Relaxed point defects in Ag2CuAsS4 (I-4)

Each is one defect in a periodic cell, named by the atoms that it adds and removes. Nearby atoms may have rearranged, and its site needn't be the most stable one. Unless it was free, the lattice is the bulk crystal's, which may come from another functional.

Cu in place of one S atom (Ag12As6Cu7S23, charge +1), relaxed in r2SCAN:
48
Lattice="-8.5445 2.8482 -5.1714 -2.8482 8.5445 5.1714 2.8482 8.5445 -5.1714" pbc="T T T"
As -2.896 11.41 -7.769
Ag -5.802 14.199 -7.731
Ag -5.836 8.458 -7.569
S -4.151 6.904 -6.481
S -1.549 10.212 -6.457
S -7.263 15.992 -6.492
S -7.198 10.289 -6.415
S -4.225 12.584 -6.386
Cu -5.625 5.728 -5.236
Ag -8.348 8.419 -5.204
Cu -0.053 11.388 -5.184
Cu -5.679 11.413 -5.118
Ag -8.48 14.224 -5.12
Ag -2.934 8.599 -5.032
Cu -4.43 15.899 -4.213
S -4.568 4.164 -3.959
S -1.142 7.195 -3.934
S 1.165 9.922 -3.903
S -6.84 7.011 -3.771
S -1.216 12.8 -3.824
S -6.813 12.89 -3.825
S -7.054 18.55 -3.752
S -4.704 9.882 -3.724
Ag -8.83 11.728 -2.922
Ag -2.747 5.52 -2.755
As -5.574 14.409 -2.707
As -0.011 8.561 -2.598
Ag -2.988 11.368 -2.537
As -5.633 8.307 -2.439
S -3.981 7.287 -1.389
S -1.505 15.42 -1.383
S -1.38 4 -1.275
S -1.355 9.782 -1.334
S -4.397 13.108 -1.311
S -10.061 13.131 -1.232
S -6.769 9.016 -0.467
Ag -5.364 5.58 -0.297
Cu -8.929 8.973 -0.228
Ag -5.712 11.376 -0.079
Ag -0.045 17.023 -0.088
Cu -2.69 8.567 0.047
Cu -2.894 14.21 -0.024
S -1.583 6.997 1.248
S -3.942 10.038 1.249
S -1.672 12.791 1.289
As -2.919 5.735 2.524
As -2.844 11.425 2.58
Ag -5.617 8.743 2.678

Cu in place of one S atom (Ag12As6Cu7S23, charge -1), loosely relaxed in r2SCAN:
48
Lattice="-8.5445 2.8482 -5.1714 -2.8482 8.5445 5.1714 2.8482 8.5445 -5.1714" pbc="T T T"
As -2.997 11.257 -7.599
Ag -5.692 8.469 -7.545
S -1.367 10.034 -6.63
S -7.027 15.727 -6.581
S -7.068 10.36 -6.44
S -4.215 6.824 -6.254
S -4.712 13.256 -5.959
Ag -8.369 19.537 -5.236
Cu -5.801 5.653 -5.123
Ag -2.761 8.612 -5.12
Ag -8.38 14.262 -5
Cu -5.831 11.607 -4.863
Cu -5.622 14.953 -4.886
S 1.214 9.727 -4.114
S -4.543 10.007 -3.966
S -1.185 12.785 -4.03
S -4.721 4.09 -3.859
S -6.889 7.23 -3.899
S -1.185 7.122 -3.808
S -6.781 18.258 -3.831
S -7.235 12.685 -3.399
Ag -8.482 5.435 -2.996
Ag -2.992 5.511 -2.655
As -0.024 14.143 -2.687
As 0.06 8.54 -2.628
As -5.639 8.578 -2.648
Ag -2.883 11.448 -2.617
As -5.842 14.276 -2.608
Ag -8.791 11.051 -2.148
S -4.123 7.485 -1.414
S -1.243 9.833 -1.374
S -4.357 13.102 -1.353
S -1.477 15.299 -1.423
S -1.391 4.04 -1.324
S -10.169 13.097 -1.174
S -6.832 9.698 -1.099
Cu -8.693 8.814 -0.466
Ag -5.415 5.714 -0.403
Cu -2.849 2.758 -0.101
Ag 0.047 5.776 -0.138
Cu -2.66 8.625 -0.082
Cu -2.928 14.243 0.005
Ag -5.67 11.602 0.161
S -3.861 10.117 1.151
S -1.682 7.064 1.269
S -1.628 12.84 1.323
As -2.809 11.451 2.579
Ag -5.238 8.759 2.719

Cu in place of one S atom (Ag12As6Cu7S23, charge -3), loosely relaxed in r2SCAN:
48
Lattice="-8.5445 2.8482 -5.1714 -2.8482 8.5445 5.1714 2.8482 8.5445 -5.1714" pbc="T T T"
Ag -5.466 8.684 -7.544
S -1.397 10.197 -6.627
S -4.181 12.651 -6.51
S -7.12 10.439 -6.375
S -4.058 6.821 -6.3
S -6.502 15.59 -6.091
Cu -5.709 5.686 -5.209
Ag -2.639 8.588 -5.168
Cu -5.605 11.596 -5.072
Ag -8.431 14.354 -4.88
Cu -5.193 15.171 -4.466
S -6.856 7.307 -4.114
S -4.411 9.994 -3.975
S -1.453 12.938 -4.001
S -4.538 4.245 -3.884
S 1.082 10.036 -3.895
S -6.839 18.585 -3.928
S -1.09 7.218 -3.738
S -6.758 12.792 -3.528
Ag -3.338 16.201 -3.02
Ag -8.453 5.705 -2.851
As -5.674 8.627 -2.769
As -5.67 2.863 -2.583
Ag -2.667 5.464 -2.601
Ag -8.896 11.273 -2.593
As -0.084 14.09 -2.568
As -0.014 8.704 -2.464
Ag -2.849 11.445 -2.489
As -5.447 14.22 -2.36
S -4.222 7.389 -1.673
S -6.948 9.954 -1.512
S -10.053 13.096 -1.274
S -1.513 15.366 -1.331
S -1.275 3.979 -1.182
S -1.377 9.855 -1.057
S -4.221 12.982 -0.939
Ag -5.643 6.018 -0.181
Cu -8.438 8.971 -0.245
Cu -3.08 8.631 -0.116
Cu -2.98 2.939 -0.039
Ag -0.098 5.915 -0.025
Cu -2.7 14.2 0.224
Ag -5.548 11.286 0.297
S -1.94 7.051 1.201
S -4.592 9.347 1.365
S -1.459 12.952 1.612
As -2.901 11.341 2.447
Ag -2.987 8.533 5

Cu in place of one S atom (Ag12As6Cu7S23, charge -2, atomic moments summing to 0.8 μB), loosely relaxed in r2SCAN:
48
Lattice="-8.5445 2.8482 -5.1714 -2.8482 8.5445 5.1714 2.8482 8.5445 -5.1714" pbc="T T T"
Ag -5.663 8.542 -7.595
As -3.016 11.278 -7.611
S -1.397 10.029 -6.659
S -7.075 10.388 -6.421
S -4.232 6.857 -6.265
S -6.876 15.604 -6.295
S -4.615 13.153 -5.945
Ag -8.475 8.617 -5.245
Cu -5.737 5.644 -5.091
Ag -2.732 8.565 -5.118
Ag -8.389 14.145 -4.888
Cu -5.866 11.659 -4.813
Cu -5.454 14.816 -4.797
S 1.223 9.732 -4.122
S -1.26 12.767 -4.117
S -4.572 9.985 -4.009
S -6.908 7.17 -3.864
S -6.818 18.337 -3.894
S -4.677 4.09 -3.842
S -1.163 7.113 -3.779
S -7.209 12.641 -3.276
Ag -8.647 5.509 -2.88
As -5.665 8.579 -2.666
Ag -2.971 11.5 -2.709
As -0.053 14.086 -2.701
Ag -3.011 5.549 -2.62
As 0.063 8.565 -2.621
As -5.812 14.261 -2.545
Ag -8.91 10.968 -2.227
S -1.575 15.345 -1.543
S -4.124 7.545 -1.42
S -1.236 9.913 -1.429
S -1.383 4.04 -1.32
S -4.354 13.099 -1.268
S -6.866 9.73 -1.172
S -10.126 13.112 -1.185
Ag -5.381 5.773 -0.421
Cu -8.617 8.774 -0.349
Ag 0.117 16.699 -0.223
Cu -2.848 2.732 -0.131
Cu -2.618 8.691 -0.126
Cu -2.884 14.261 -0.004
Ag -5.682 11.538 0.153
S -3.812 10.157 1.128
S -1.761 7.055 1.161
S -1.598 12.86 1.328
Ag -5.292 8.801 2.572
As -2.786 11.481 2.59

Cu in place of one As atom (Ag12As5Cu7S24, charge -4), loosely relaxed in r2SCAN:
48
Lattice="-8.5445 2.8482 -5.1714 -2.8482 8.5445 5.1714 2.8482 8.5445 -5.1714" pbc="T T T"
Ag -5.633 8.421 -7.677
As -2.84 11.381 -7.724
Ag -5.809 14.168 -7.561
S -7.131 10.18 -6.539
S -4.274 6.863 -6.383
S -1.463 10.19 -6.414
S -4.225 12.511 -6.377
S -7.124 16.043 -6.407
Ag -2.864 8.441 -5.187
Ag -8.495 8.525 -5.199
Cu -5.752 11.374 -5.16
Ag -8.38 14.245 -5.193
Cu -5.734 5.81 -5.109
Ag -2.862 14.262 -5.104
S -4.575 4.203 -3.958
S -1.135 7.094 -3.963
S -4.533 9.912 -3.877
S 1.202 9.894 -3.882
S -6.872 12.829 -3.924
S -1.183 12.807 -3.873
S -4.553 15.6 -3.942
S -6.847 18.526 -3.85
S -6.959 7.135 -3.728
Ag -8.575 11.49 -2.802
Ag -2.991 17.044 -2.752
Ag -2.902 5.674 -2.696
As -0.026 8.508 -2.6
As -5.715 8.587 -2.563
Cu -5.766 14.254 -2.606
Ag -2.953 11.473 -2.442
S -1.405 4.04 -1.311
S -4.296 7.383 -1.328
S -7.06 9.821 -1.333
S -1.374 9.786 -1.342
S -9.986 13.095 -1.256
S -4.341 13.101 -1.291
S -1.429 15.422 -1.298
Ag -11.326 11.338 -0.058
Cu -2.824 2.869 0.004
Cu -8.408 8.605 0.009
Cu -2.81 8.594 -0.05
Ag -5.564 11.439 0.012
Cu -2.858 14.137 -0.032
S -1.654 7.118 1.237
S -1.624 12.739 1.271
S -4.027 9.927 1.358
As -2.872 5.723 2.58
As -2.82 11.382 2.573

Cu in place of one As atom (Ag12As5Cu7S24, charge -2, atomic moments summing to 1.7 μB), relaxed in r2SCAN:
48
Lattice="-8.5445 2.8482 -5.1714 -2.8482 8.5445 5.1714 2.8482 8.5445 -5.1714" pbc="T T T"
Ag -5.652 8.493 -7.664
As -2.865 11.414 -7.73
Ag -5.8 14.216 -7.63
S -4.229 6.868 -6.484
S -7.17 10.194 -6.518
S -1.492 10.243 -6.433
S -4.258 12.55 -6.387
S -7.16 16.003 -6.395
Cu -5.654 5.797 -5.175
Ag -2.859 8.436 -5.193
Ag -8.506 8.516 -5.177
Ag -8.424 14.187 -5.174
Cu -5.769 11.382 -5.147
Ag -2.88 14.282 -5.122
S -4.565 4.197 -3.961
S -1.111 7.116 -3.947
S -4.538 9.899 -3.904
S 1.187 9.897 -3.889
S -6.916 12.781 -3.859
S -1.169 12.837 -3.878
S -4.494 15.66 -3.857
S -6.845 18.538 -3.855
S -6.898 7.125 -3.797
Ag -2.91 5.696 -2.706
Ag -8.612 11.433 -2.731
As -0.026 8.526 -2.606
As -5.708 8.565 -2.573
Cu -5.706 14.219 -2.644
As -0.024 14.241 -2.572
Ag -2.952 11.459 -2.513
S -1.402 4.039 -1.333
S -4.301 7.384 -1.316
S -1.396 9.746 -1.334
S -7.077 9.769 -1.326
S -10.023 13.106 -1.265
S -4.311 13.109 -1.276
S -1.405 15.421 -1.313
Cu -2.827 2.853 0.002
Cu -8.427 8.574 0.047
Cu -2.815 8.571 -0.013
Ag -11.334 11.335 -0.026
Ag -5.581 11.429 -0.024
Cu -2.8 14.139 -0.027
S -1.69 7.054 1.27
S -4.011 9.975 1.328
S -1.626 12.73 1.306
Ag -5.777 8.568 2.486
As -2.839 11.394 2.588

Cu in place of one As atom (Ag12As5Cu7S24, charge -3, atomic moments summing to 0.9 μB), relaxed in r2SCAN:
48
Lattice="-8.5445 2.8482 -5.1714 -2.8482 8.5445 5.1714 2.8482 8.5445 -5.1714" pbc="T T T"
Ag -5.601 8.419 -7.662
As -2.865 11.389 -7.721
Ag -5.821 14.191 -7.595
S -7.144 10.174 -6.545
S -4.223 6.805 -6.399
S -1.481 10.209 -6.435
S -4.249 12.524 -6.386
S -7.139 16.044 -6.41
Ag -2.868 8.435 -5.188
Ag -8.497 8.532 -5.182
Cu -5.781 11.372 -5.158
Ag -8.388 14.223 -5.217
Cu -5.697 5.8 -5.102
Ag -2.855 14.28 -5.14
S -4.539 15.624 -3.959
S -4.577 4.179 -3.942
S -1.117 7.113 -3.943
S -4.531 9.918 -3.901
S 1.195 9.892 -3.892
S -6.907 12.815 -3.9
S -1.187 12.821 -3.878
S -6.934 7.139 -3.751
S -6.853 18.52 -3.847
Ag -8.606 11.468 -2.776
Ag -2.904 5.673 -2.7
As -0.023 8.521 -2.6
As -5.705 8.589 -2.571
Cu -5.703 14.226 -2.619
As -0.032 14.254 -2.589
Ag -2.99 11.49 -2.471
S -1.388 9.78 -1.351
S -1.406 4.041 -1.314
S -4.285 7.395 -1.339
S -7.055 9.821 -1.347
S -10.014 13.118 -1.257
S -1.42 15.426 -1.315
S -4.334 13.126 -1.219
Cu -2.836 2.854 0.002
Cu -8.412 8.619 -0.003
Cu -2.809 8.594 -0.044
Ag -11.319 11.334 -0.044
Ag -5.562 11.432 0.028
Cu -2.802 14.146 0.008
S -1.687 7.084 1.25
S -1.606 12.724 1.306
S -4.014 9.938 1.361
Ag -5.834 8.508 2.425
As -2.838 11.389 2.585

Cu in place of one As atom (Ag12As5Cu7S24, charge -1, atomic moments summing to 0.8 μB), relaxed in r2SCAN:
48
Lattice="-8.5445 2.8482 -5.1714 -2.8482 8.5445 5.1714 2.8482 8.5445 -5.1714" pbc="T T T"
Ag -5.635 8.479 -7.666
As -2.858 11.397 -7.72
Ag -5.798 14.236 -7.646
S -4.221 6.827 -6.485
S -7.177 10.182 -6.511
S -1.494 10.212 -6.438
S -4.253 12.553 -6.407
S -7.163 16.008 -6.394
Cu -5.641 5.779 -5.163
Ag -2.883 8.409 -5.179
Ag -8.523 8.512 -5.164
Cu -5.769 11.383 -5.159
Cu -0.009 11.395 -5.168
Ag -8.441 14.199 -5.169
S -4.565 4.172 -3.958
S -1.115 7.13 -3.917
S -4.528 9.921 -3.911
S 1.184 9.909 -3.889
S -6.917 12.789 -3.882
S -1.187 12.843 -3.873
S -4.505 15.653 -3.887
S -6.849 18.517 -3.851
S -6.89 7.124 -3.814
Ag -2.923 5.69 -2.693
Ag -8.593 11.437 -2.719
Cu -5.702 14.212 -2.664
As -0.012 8.54 -2.6
As -5.698 8.561 -2.592
As -0.029 14.242 -2.573
Ag -2.964 11.464 -2.513
S -1.418 4.037 -1.321
S -4.293 7.397 -1.323
S -1.393 9.744 -1.325
S -7.057 9.784 -1.343
S -10.029 13.098 -1.273
S -4.314 13.143 -1.273
S -1.398 15.43 -1.303
Ag -5.712 5.749 0.025
Cu -8.411 8.605 0.027
Cu -2.813 8.573 -0.002
Ag -11.324 11.338 -0.005
Ag -5.546 11.443 -0.023
Cu -2.802 14.153 -0.012
S -1.693 7.056 1.281
S -4.022 9.978 1.325
S -1.632 12.739 1.313
Ag -5.77 8.528 2.49
As -2.859 11.394 2.602

As in place of one S atom (Ag12As7Cu6S23, charge -1), relaxed in r2SCAN:
48
Lattice="-8.5445 2.8482 -5.1714 -2.8482 8.5445 5.1714 2.8482 8.5445 -5.1714" pbc="T T T"
Ag -5.722 8.514 -7.73
As -2.893 11.387 -7.738
Ag -5.778 14.249 -7.677
S -4.248 6.836 -6.455
S -7.154 10.256 -6.461
S -1.511 10.249 -6.423
S -4.222 12.594 -6.447
S -7.152 15.989 -6.425
Ag -8.478 8.528 -5.186
Ag -2.814 8.465 -5.199
Cu -5.675 11.432 -5.154
Ag -8.426 14.203 -5.178
Cu -5.679 5.7 -5.14
As -4.394 15.701 -4.049
S -4.548 4.169 -3.892
S -1.148 7.128 -3.857
S -4.524 9.891 -3.923
S 1.185 9.897 -3.874
S -1.138 12.758 -3.884
S -6.901 18.556 -3.866
S -6.873 7.133 -3.832
S -6.864 12.808 -3.79
Ag -2.925 5.681 -2.609
As -0.014 8.548 -2.573
As -5.704 8.561 -2.59
Ag -8.693 11.419 -2.646
Ag -2.946 11.429 -2.598
As -0.042 14.214 -2.589
As -5.642 14.306 -2.63
Ag -2.918 17.115 -2.556
S -7.086 9.79 -1.374
S -1.386 4.037 -1.316
S -4.297 7.417 -1.313
S -1.382 9.75 -1.306
S -10.031 13.11 -1.259
S -4.353 13.078 -1.251
S -1.405 15.41 -1.296
Cu -8.558 8.663 -0.06
Cu -2.791 2.813 -0.027
Ag -5.597 5.63 0.027
Cu -2.825 8.574 0.003
Ag -5.655 11.339 0.014
Cu -2.826 14.224 0.006
S -1.708 7.027 1.249
S -4.006 9.978 1.347
S -1.65 12.737 1.271
As -2.843 11.407 2.584
Ag -2.841 8.52 5.124

As in place of one Ag atom (Ag11As7Cu6S24, charge +2), loosely relaxed in r2SCAN:
48
Lattice="-8.5445 2.8482 -5.1714 -2.8482 8.5445 5.1714 2.8482 8.5445 -5.1714" pbc="T T T"
Ag -5.764 14.239 -7.791
Ag -5.796 8.5 -7.747
S -4.255 6.878 -6.472
S -1.501 10.229 -6.463
S -7.128 10.267 -6.468
S -4.249 12.592 -6.472
S -7.16 15.932 -6.453
As -8.53 2.847 -5.165
Ag -8.435 8.539 -5.183
Ag -2.814 8.499 -5.17
Ag -8.459 14.179 -5.197
Cu -5.65 5.702 -5.136
Cu -5.668 11.423 -5.145
S 1.18 9.933 -4.01
S -4.518 4.158 -3.92
S -4.54 9.887 -3.906
S -4.532 15.592 -3.89
S -6.883 18.482 -3.854
S -6.858 7.134 -3.843
S -1.179 7.127 -3.848
S -6.861 12.829 -3.829
S -1.159 12.824 -3.827
As -5.698 2.892 -2.551
Ag -2.973 5.715 -2.581
As -0.029 8.493 -2.561
As -5.708 8.555 -2.574
Ag -8.609 11.402 -2.566
Ag -2.957 11.385 -2.6
As -5.712 14.248 -2.565
Ag -2.934 17.099 -2.61
S -1.381 4.092 -1.325
S -4.327 7.415 -1.266
S -7.091 9.729 -1.306
S -1.368 9.742 -1.345
S -4.303 13.117 -1.276
S -1.392 15.441 -1.267
S -10.026 13.112 -1.246
Cu -2.862 2.917 -0.078
Ag -5.614 11.345 -0.052
Ag -5.637 5.67 -0.002
Cu -8.517 8.542 0.003
Cu -2.804 8.577 -0.022
Cu -2.823 14.27 0.037
S -1.654 7.067 1.253
S -4.01 9.957 1.313
S -1.669 12.7 1.252
As -2.785 5.68 2.547
As -2.922 11.427 2.548

As in place of one Cu atom (Ag12As7Cu5S24, charge +2), loosely relaxed in r2SCAN:
48
Lattice="-8.5445 2.8482 -5.1714 -2.8482 8.5445 5.1714 2.8482 8.5445 -5.1714" pbc="T T T"
Ag -5.761 8.556 -7.799
S -4.21 12.822 -6.659
S -4.285 6.862 -6.519
S -7.301 10.167 -6.527
S -1.509 10.308 -6.437
S -7.184 15.97 -6.421
Ag -2.785 8.476 -5.323
Cu -5.66 5.694 -5.163
As -5.605 11.392 -5.216
Ag -8.556 8.442 -5.069
Ag -2.807 14.196 -5.012
S 1.154 9.859 -3.966
S -4.495 4.19 -3.945
S -6.82 7.131 -3.869
S -1.201 7.123 -3.888
S -4.526 15.644 -3.876
S -6.876 18.547 -3.862
S -6.918 12.849 -3.837
S -1.132 12.804 -3.829
S -4.352 9.748 -3.704
As -5.669 2.857 -2.656
Ag -8.768 5.83 -2.729
As -0.105 8.588 -2.667
Ag -2.916 5.688 -2.606
As -0.027 14.257 -2.556
Ag -2.895 17.149 -2.556
As -5.705 8.446 -2.468
Ag -8.64 11.338 -2.534
Ag -2.847 11.456 -2.52
As -5.644 14.304 -2.535
S -1.383 4.044 -1.338
S -7.056 9.722 -1.28
S -1.415 9.691 -1.283
S -10 13.108 -1.291
S -4.323 13.105 -1.256
S -1.414 15.43 -1.309
S -4.319 7.302 -1.205
Ag -11.319 11.36 -0.08
Ag 0.009 11.362 -0.089
Cu -2.795 2.881 -0.018
Cu -2.845 8.515 0.029
Cu -8.527 8.582 0.01
Ag -5.601 11.348 0
Cu -2.813 14.241 0.012
S -1.687 7.038 1.297
S -3.991 9.978 1.317
S -1.667 12.74 1.26
As -2.848 11.399 2.583

As in place of one Cu atom (Ag12As7Cu5S24, charge +1, atomic moments summing to 0.8 μB), loosely relaxed in r2SCAN:
48
Lattice="-8.5445 2.8482 -5.1714 -2.8482 8.5445 5.1714 2.8482 8.5445 -5.1714" pbc="T T T"
Ag -5.642 8.303 -7.903
S -7.355 9.993 -6.823
S -4.322 12.815 -6.666
S -1.562 10.407 -6.367
S -4.224 7.041 -6.289
S -7.221 16.024 -6.333
As -5.595 11.025 -5.55
Cu -5.674 5.741 -5.142
Ag -8.553 8.482 -5.083
Ag -2.843 8.699 -5.067
Cu -5.698 17.092 -5.016
Ag -3.031 14.102 -4.867
S -6.782 12.426 -4.383
S -1.215 7.118 -3.978
S 1.144 9.872 -3.978
S -4.502 4.227 -3.921
S -6.868 7.159 -3.818
S -1.121 12.841 -3.814
S -6.901 18.602 -3.819
S -4.515 15.722 -3.651
S -4.393 9.825 -3.426
Ag -8.879 5.934 -2.754
As -0.169 8.579 -2.724
Ag -8.369 11.314 -2.735
As -5.706 2.937 -2.629
Ag -2.905 5.747 -2.598
As -5.722 8.439 -2.387
Ag -2.908 11.7 -2.421
As -5.771 14.318 -2.443
S -1.307 4.023 -1.387
S -1.533 9.644 -1.383
S -9.849 13.088 -1.4
S -1.375 15.515 -1.305
S -7.097 9.682 -1.188
S -4.431 7.186 -1.116
S -4.364 13.24 -1.076
Ag 0.121 11.174 -0.286
Ag -11.24 11.476 -0.091
Cu -2.75 2.937 -0.016
Cu -2.899 8.435 -0.015
Ag -5.606 11.338 -0.01
Cu -2.653 14.267 0.043
S -1.575 12.617 1.123
S -1.659 7.075 1.318
S -3.978 9.949 1.308
As -2.773 11.357 2.524
As -2.859 5.759 2.627
Ag -5.757 8.749 2.701
